Relaxed structures: Pm-3m YPd3(110) on I-42d ZnSiAs2(101)

3 cells of YPd3(110) on 2 of ZnSiAs2(101), with [1-10] along [010]; the film is strained by +0.0% and −3.2% in the plane and +1.4% along its normal. The learned potential PET-MAD placed the film on the substrate, for up to three pairs of terminations. DFT then relaxed up to 6 Å on each side of the interface, with the rest of the substrate held and the rest of the film rigid, and the same atoms of each slab alone.

The interface (40 As, 36 Pd, 20 Si, 12 Y and 20 Zn atoms), relaxed in r2SCAN+rVV10:
128
Lattice="5.5918 0 0 0 12.2522 0 0 0 50.4" pbc="T T F"
As 1.811 1.494 7.056
Zn 0.092 0.059 7.571
Zn 0.426 3.081 8.288
As 1.569 5.228 8.458
As 4.024 11.009 8.547
Si 2.779 0.737 9.07
As 1.378 8.838 9.504
Si 0.317 6.821 9.591
As 4.142 2.592 9.749
Si 2.823 4.456 10.316
Si 5.558 10.576 10.335
As 1.399 0.14 10.925
As 4.135 6.328 10.961
Zn 2.725 8.251 11.54
Zn 0.024 2.031 11.608
As 1.479 3.9 12.2
As 4.254 10.025 12.222
Zn 0 5.745 12.832
Zn 2.796 11.871 12.832
As 4.194 1.502 13.517
As 1.398 7.628 13.517
Si 2.796 3.32 14.076
Si 0 9.446 14.076
As 4.123 5.171 14.698
As 1.327 11.297 14.698
Si 0 0.895 15.32
Si 2.796 7.021 15.32
As 1.398 2.713 15.879
As 4.194 8.84 15.879
Zn 0 4.596 16.564
Zn 2.796 10.722 16.564
As 4.264 0.321 17.186
As 1.468 6.447 17.186
Zn 2.796 2.171 17.808
Zn 0 8.297 17.808
As 4.194 4.054 18.492
As 1.398 10.18 18.492
Si 2.796 5.872 19.052
Si 0 11.998 19.052
As 1.327 1.597 19.674
As 4.123 7.723 19.674
Si 0 3.447 20.296
Si 2.796 9.573 20.296
As 1.398 5.266 20.855
As 4.194 11.392 20.855
Zn 2.796 1.022 21.539
Zn 0 7.148 21.539
As 4.264 2.873 22.161
As 1.468 8.999 22.161
Zn 2.796 4.723 22.783
Zn 0 10.849 22.783
As 1.398 0.48 23.468
As 4.194 6.606 23.468
Si 0 2.298 24.027
Si 2.796 8.424 24.027
As 1.327 4.149 24.649
As 4.123 10.275 24.649
Si 0 5.999 25.271
Si 2.796 12.125 25.271
As 4.194 1.691 25.83
As 1.398 7.817 25.83
Zn 2.797 3.55 26.516
Zn 0.053 9.734 26.468
As 1.456 11.594 27.134
As 4.271 5.394 27.151
Zn 2.857 7.291 27.684
Zn 5.558 1.183 27.815
As 4.18 9.195 28.323
As 1.465 2.98 28.474
Si 2.854 11.024 28.946
Si 0.063 4.775 28.982
As 1.282 6.767 29.481
As 4.058 0.65 29.734
Si 5.526 8.646 30.164
Si 2.245 2.062 30.558
As 1.365 10.439 30.68
As 4.627 4.179 31.003
Zn 3.105 6.131 30.988
Pd 1.508 0.25 32.032
Pd 2.293 3.939 31.994
Pd 1.695 8.166 31.951
Zn 4.134 0.02 32.146
As 4.222 8.249 32.175
Y 0.114 2.319 33.261
Y 0.169 5.94 33.25
Pd 3.078 10.253 33.308
Pd 2.971 1.967 33.518
Pd 2.954 6.157 33.536
Y 0.312 10.239 33.544
Pd 4.448 0.03 34.796
Pd 1.591 4.104 34.843
Pd 1.61 0.013 34.875
Pd 4.356 4.106 34.891
Pd 1.583 8.151 34.88
Pd 4.41 8.158 34.865
Pd 0.214 2.056 36.235
Pd 0.189 6.127 36.249
Pd 0.215 10.22 36.322
Y 3.017 10.236 36.318
Y 3.015 2.029 36.37
Y 2.984 6.133 36.414
Pd 1.613 0.008 37.768
Pd 4.409 0.008 37.768
Pd 1.613 4.092 37.768
Pd 4.409 4.092 37.768
Pd 1.613 8.176 37.768
Pd 4.409 8.176 37.768
Y 0.208 2.05 39.188
Y 0.208 6.134 39.188
Y 0.208 10.218 39.188
Pd 2.994 2.05 39.264
Pd 2.994 6.134 39.264
Pd 2.994 10.219 39.264
Pd 1.634 0.009 40.702
Pd 4.386 0.009 40.661
Pd 1.634 4.093 40.702
Pd 4.386 4.093 40.661
Pd 1.634 8.177 40.702
Pd 4.386 8.177 40.661
Pd 0.269 2.051 41.984
Pd 0.269 6.135 41.984
Pd 0.269 10.219 41.984
Y 3.024 2.05 42.26
Y 3.024 6.134 42.26
Y 3.024 10.218 42.26
Pd 4.789 0.008 43.35
Pd 4.789 4.093 43.35
Pd 4.789 8.177 43.35

The strained slab of Pm-3m YPd3(110) alone (36 Pd and 12 Y atoms), relaxed in r2SCAN+rVV10:
48
Lattice="5.5918 0 0 0 12.2522 0 0 0 25.6" pbc="T T F"
Pd 1.859 4.043 7.247
Pd 1.859 8.127 7.247
Pd 1.859 12.211 7.247
Y 0.147 2.001 8.335
Y 0.147 6.085 8.335
Y 0.147 10.169 8.335
Pd 2.999 2.001 8.563
Pd 2.999 6.085 8.563
Pd 2.999 10.169 8.563
Pd 1.558 4.043 9.908
Pd 4.383 4.043 9.859
Pd 1.558 8.127 9.908
Pd 4.383 8.127 9.859
Pd 1.558 12.211 9.908
Pd 4.383 12.211 9.859
Pd 0.169 2.001 11.292
Pd 0.169 6.085 11.292
Pd 0.169 10.169 11.292
Y 2.973 2 11.383
Y 2.973 6.085 11.383
Y 2.973 10.169 11.383
Pd 1.581 4.043 12.8
Pd 4.377 4.043 12.8
Pd 1.581 8.127 12.8
Pd 4.377 8.127 12.8
Pd 1.581 12.211 12.8
Pd 4.377 12.211 12.8
Y 0.175 2.001 14.22
Y 0.175 6.085 14.22
Y 0.175 10.169 14.22
Pd 2.962 2.001 14.296
Pd 2.962 6.085 14.296
Pd 2.962 10.169 14.296
Pd 1.602 4.043 15.734
Pd 4.354 4.044 15.693
Pd 1.602 8.128 15.734
Pd 4.354 8.128 15.693
Pd 1.602 12.212 15.734
Pd 4.354 12.212 15.693
Pd 0.237 2.001 17.016
Pd 0.237 6.085 17.016
Pd 0.237 10.169 17.016
Y 2.992 2.001 17.292
Y 2.992 6.085 17.292
Y 2.992 10.169 17.292
Pd 4.757 4.043 18.382
Pd 4.757 8.127 18.382
Pd 4.757 12.211 18.382

The interface (40 As, 36 Pd, 20 Si, 12 Y and 20 Zn atoms), relaxed in r2SCAN+rVV10:
128
Lattice="5.5918 0 0 0 12.2522 0 0 0 50.4" pbc="T T F"
As 1.811 1.494 7.344
Zn 0.092 0.059 7.86
Zn 0.426 3.081 8.577
As 1.569 5.228 8.747
As 4.024 11.009 8.835
Si 2.779 0.737 9.359
As 1.378 8.838 9.793
Si 0.317 6.821 9.88
As 4.142 2.592 10.037
Si 2.823 4.456 10.605
Si 5.558 10.576 10.623
As 1.399 0.14 11.213
As 4.135 6.328 11.25
Zn 2.725 8.251 11.829
Zn 0.024 2.031 11.896
As 1.479 3.9 12.489
As 4.254 10.025 12.51
Zn 0 5.745 13.121
Zn 2.796 11.871 13.121
As 4.194 1.502 13.805
As 1.398 7.628 13.805
Si 2.796 3.32 14.365
Si 0 9.446 14.365
As 4.123 5.171 14.986
As 1.327 11.297 14.986
Si 0 0.895 15.608
Si 2.796 7.021 15.608
As 1.398 2.713 16.168
As 4.194 8.84 16.168
Zn 0 4.596 16.852
Zn 2.796 10.722 16.852
As 4.264 0.321 17.474
As 1.468 6.447 17.474
Zn 2.796 2.171 18.096
Zn 0 8.297 18.096
As 4.194 4.054 18.781
As 1.398 10.18 18.781
Si 2.796 5.872 19.34
Si 0 11.998 19.34
As 1.327 1.597 19.962
As 4.123 7.723 19.962
Si 0 3.447 20.584
Si 2.796 9.573 20.584
As 1.398 5.266 21.143
As 4.194 11.392 21.143
Zn 2.796 1.022 21.828
Zn 0 7.148 21.828
As 4.264 2.873 22.45
As 1.468 8.999 22.45
Zn 2.796 4.723 23.072
Zn 0 10.849 23.072
As 1.398 0.48 23.756
As 4.194 6.606 23.756
Si 0 2.298 24.316
Si 2.796 8.424 24.316
As 1.327 4.149 24.937
As 4.123 10.275 24.937
Si 0 5.999 25.559
Si 2.796 12.125 25.559
As 4.194 1.691 26.118
As 1.398 7.817 26.118
Zn 2.727 3.499 26.846
Zn 0.102 9.793 26.752
As 4.229 5.372 27.354
As 1.502 11.65 27.477
Zn 2.996 7.372 27.893
Zn 5.55 1.24 28.171
As 4.258 9.291 28.644
As 1.5 2.971 28.922
Si 0.116 4.843 29.086
Si 2.9 11.112 29.331
As 1.481 6.661 29.616
As 4.041 0.749 30.296
Si 0.148 8.491 30.32
As 1.254 10.545 31.023
Si 2.116 2.118 31.194
As 4.668 4.64 31.223
As 4.089 7.046 31.357
Pd 0.47 0.59 31.945
Zn 1.643 5.827 31.943
Zn 3.454 9.847 31.858
Pd 0.282 8.188 32.749
Pd 3.292 12.206 32.692
Pd 0.569 3.543 32.754
Pd 3.184 3.595 32.766
Pd 2.915 7.888 33.261
Pd 1.935 10.244 34.167
Pd 1.919 1.723 34.301
Y 4.744 1.707 34.346
Y 4.753 5.818 34.261
Pd 1.925 5.678 34.41
Y 4.772 10.125 34.45
Pd 0.655 7.942 35.606
Pd 0.548 3.777 35.801
Pd 3.371 3.785 35.771
Pd 3.342 12.032 35.817
Pd 3.445 7.916 35.871
Pd 0.567 12.038 35.872
Pd 4.794 5.869 37.199
Y 1.986 9.945 37.219
Y 1.972 1.809 37.275
Pd 4.759 1.789 37.267
Y 1.98 5.865 37.275
Pd 4.791 9.949 37.265
Pd 0.586 3.827 38.715
Pd 3.377 3.828 38.714
Pd 0.586 7.912 38.715
Pd 3.377 7.912 38.714
Pd 0.586 11.996 38.715
Pd 3.377 11.996 38.714
Pd 1.982 1.786 40.215
Y 4.778 1.785 40.151
Pd 1.982 5.87 40.215
Y 4.778 5.869 40.151
Pd 1.982 9.954 40.215
Y 4.778 9.954 40.151
Pd 0.595 3.83 41.687
Pd 3.37 3.828 41.683
Pd 0.595 7.914 41.687
Pd 3.37 7.912 41.683
Pd 0.595 11.998 41.687
Pd 3.37 11.996 41.683
Y 1.987 1.79 43.046
Pd 4.78 1.786 42.969
Y 1.987 5.874 43.046
Pd 4.78 5.87 42.969
Y 1.987 9.959 43.046
Pd 4.78 9.954 42.969

The strained slab of Pm-3m YPd3(110) alone (36 Pd and 12 Y atoms), relaxed in r2SCAN+rVV10:
48
Lattice="5.5918 0 0 0 12.2522 0 0 0 23.04" pbc="T T F"
Pd 0.766 3.873 6.519
Pd 3.494 3.874 6.519
Pd 0.766 7.957 6.519
Pd 3.494 7.958 6.519
Pd 0.766 12.041 6.519
Pd 3.494 12.042 6.519
Pd 2.131 1.831 7.843
Y 4.926 1.831 7.796
Pd 2.131 5.915 7.843
Y 4.926 5.915 7.796
Pd 2.131 9.999 7.843
Y 4.926 9.999 7.796
Pd 0.731 3.873 9.302
Pd 3.531 3.873 9.302
Pd 0.731 7.957 9.302
Pd 3.531 7.957 9.302
Pd 0.731 12.041 9.302
Pd 3.531 12.042 9.302
Y 2.13 1.831 10.721
Pd 4.926 1.831 10.739
Y 2.13 5.915 10.721
Pd 4.926 5.915 10.739
Y 2.13 9.999 10.721
Pd 4.926 9.999 10.739
Pd 0.734 3.873 12.189
Pd 3.526 3.873 12.188
Pd 0.734 7.957 12.189
Pd 3.526 7.957 12.188
Pd 0.734 12.041 12.189
Pd 3.526 12.042 12.188
Y 4.926 1.831 13.625
Y 4.926 5.915 13.625
Y 4.926 9.999 13.625
Pd 2.13 1.831 13.689
Pd 2.13 5.915 13.689
Pd 2.13 9.999 13.689
Pd 0.743 3.875 15.161
Pd 3.518 3.873 15.157
Pd 0.743 7.959 15.161
Pd 3.518 7.957 15.157
Pd 0.743 12.043 15.161
Pd 3.518 12.041 15.157
Pd 4.928 1.831 16.443
Pd 4.928 5.915 16.443
Pd 4.928 9.999 16.443
Y 2.135 1.836 16.52
Y 2.135 5.92 16.52
Y 2.135 10.004 16.52

The interface (40 As, 36 Pd, 20 Si, 12 Y and 20 Zn atoms), relaxed in r2SCAN+rVV10:
128
Lattice="5.5918 0 0 0 12.2522 0 0 0 50.4" pbc="T T F"
As 1.811 1.494 7.218
Zn 0.092 0.059 7.733
Zn 0.426 3.081 8.45
As 1.569 5.228 8.62
As 4.024 11.009 8.709
Si 2.779 0.737 9.232
As 1.378 8.838 9.666
Si 0.317 6.821 9.753
As 4.142 2.592 9.911
Si 2.823 4.456 10.478
Si 5.558 10.576 10.497
As 1.399 0.14 11.087
As 4.135 6.328 11.123
Zn 2.725 8.251 11.702
Zn 0.024 2.031 11.77
As 1.479 3.9 12.362
As 4.254 10.025 12.384
Zn 0 5.745 12.994
Zn 2.796 11.871 12.994
As 4.194 1.502 13.679
As 1.398 7.628 13.679
Si 2.796 3.32 14.238
Si 0 9.446 14.238
As 4.123 5.171 14.86
As 1.327 11.297 14.86
Si 0 0.895 15.482
Si 2.796 7.021 15.482
As 1.398 2.713 16.041
As 4.194 8.84 16.041
Zn 0 4.596 16.726
Zn 2.796 10.722 16.726
As 4.264 0.321 17.348
As 1.468 6.447 17.348
Zn 2.796 2.171 17.97
Zn 0 8.297 17.97
As 4.194 4.054 18.654
As 1.398 10.18 18.654
Si 2.796 5.872 19.214
Si 0 11.998 19.214
As 1.327 1.597 19.836
As 4.123 7.723 19.836
Si 0 3.447 20.457
Si 2.796 9.573 20.457
As 1.398 5.266 21.017
As 4.194 11.392 21.017
Zn 2.796 1.022 21.701
Zn 0 7.148 21.701
As 4.264 2.873 22.323
As 1.468 8.999 22.323
Zn 2.796 4.723 22.945
Zn 0 10.849 22.945
As 1.398 0.48 23.63
As 4.194 6.606 23.63
Si 0 2.298 24.189
Si 2.796 8.424 24.189
As 1.327 4.149 24.811
As 4.123 10.275 24.811
Si 0 5.999 25.433
Si 2.796 12.125 25.433
As 4.194 1.691 25.992
As 1.398 7.817 25.992
Zn 2.793 3.537 26.637
Zn 0.045 9.735 26.65
As 4.212 5.417 27.23
As 1.478 11.594 27.325
Zn 2.828 7.315 27.905
Zn 5.539 1.157 28.043
As 4.206 9.185 28.531
As 1.479 2.982 28.581
Si 0.073 4.819 28.948
Si 2.862 11.029 29.16
As 1.246 6.702 29.712
As 4.136 0.555 30.096
Si 5.483 8.597 30.423
Si 2.675 2.499 30.596
As 4.456 4.184 30.815
As 1.282 10.467 30.817
Zn 2.506 5.48 31.341
As 3.644 8.607 32.006
Pd 2.651 0.753 32.275
Pd 2.326 3.413 32.792
Y 5.092 11.12 32.846
Y 5.388 6.428 32.921
Y 5.253 2.599 33.13
Zn 2.282 10.593 33.245
Pd 2.533 6.795 33.376
Pd 1.078 0.544 34.536
Pd 3.934 8.886 34.522
Pd 3.888 4.719 34.647
Pd 1.017 8.848 34.59
Pd 3.882 0.592 34.687
Pd 1.047 4.757 34.706
Pd 5.276 2.645 36.012
Y 2.466 2.669 36.039
Pd 5.255 6.811 35.982
Pd 5.265 10.857 36.011
Y 2.468 6.81 36.17
Y 2.461 10.822 36.181
Pd 1.064 0.649 37.503
Pd 3.876 0.647 37.539
Pd 1.068 4.712 37.526
Pd 3.882 4.709 37.513
Pd 1.049 8.808 37.539
Pd 3.887 8.82 37.499
Pd 2.471 2.68 38.967
Y 5.267 2.68 39.014
Pd 2.471 6.764 38.967
Y 5.267 6.764 39.014
Pd 2.471 10.848 38.967
Y 5.267 10.848 39.014
Pd 1.085 0.64 40.413
Pd 3.862 0.639 40.414
Pd 1.085 4.724 40.413
Pd 3.862 4.723 40.414
Pd 1.085 8.808 40.413
Pd 3.862 8.807 40.414
Y 2.474 2.681 41.919
Pd 5.27 2.682 41.875
Y 2.474 6.765 41.919
Pd 5.27 6.766 41.875
Y 2.474 10.849 41.919
Pd 5.27 10.85 41.875
Pd 1.04 0.639 43.206
Pd 3.902 0.637 43.21
Pd 1.04 4.723 43.206
Pd 3.902 4.721 43.21
Pd 1.04 8.807 43.206
Pd 3.902 8.805 43.21

The strained slab of Pm-3m YPd3(110) alone (36 Pd and 12 Y atoms), relaxed in r2SCAN+rVV10:
48
Lattice="5.5918 0 0 0 12.2522 0 0 0 23.04" pbc="T T F"
Y 5.284 2.636 6.543
Y 5.284 6.72 6.543
Y 5.284 10.804 6.543
Pd 2.487 2.635 6.583
Pd 2.487 6.719 6.583
Pd 2.487 10.803 6.583
Pd 1.085 0.593 7.859
Pd 3.89 0.593 7.859
Pd 1.085 4.677 7.859
Pd 3.89 4.677 7.859
Pd 1.085 8.761 7.859
Pd 3.89 8.761 7.859
Pd 5.283 2.635 9.343
Pd 5.283 6.719 9.343
Pd 5.283 10.803 9.343
Y 2.487 2.635 9.414
Y 2.487 6.719 9.414
Y 2.487 10.803 9.414
Pd 1.08 0.593 10.831
Pd 3.893 0.593 10.832
Pd 1.08 4.677 10.831
Pd 3.893 4.676 10.832
Pd 1.08 8.761 10.831
Pd 3.893 8.761 10.832
Pd 2.485 2.634 12.274
Y 5.282 2.634 12.322
Pd 2.485 6.719 12.274
Y 5.282 6.718 12.322
Pd 2.485 10.803 12.274
Y 5.282 10.802 12.322
Pd 1.1 0.594 13.72
Pd 3.876 0.593 13.722
Pd 1.1 4.678 13.72
Pd 3.876 4.677 13.722
Pd 1.1 8.762 13.72
Pd 3.876 8.761 13.722
Y 2.488 2.635 15.226
Pd 5.284 2.636 15.183
Y 2.488 6.719 15.226
Pd 5.284 6.72 15.183
Y 2.488 10.803 15.226
Pd 5.284 10.804 15.183
Pd 1.054 0.593 16.514
Pd 3.917 0.591 16.518
Pd 1.054 4.677 16.514
Pd 3.917 4.675 16.518
Pd 1.054 8.761 16.514
Pd 3.917 8.759 16.518
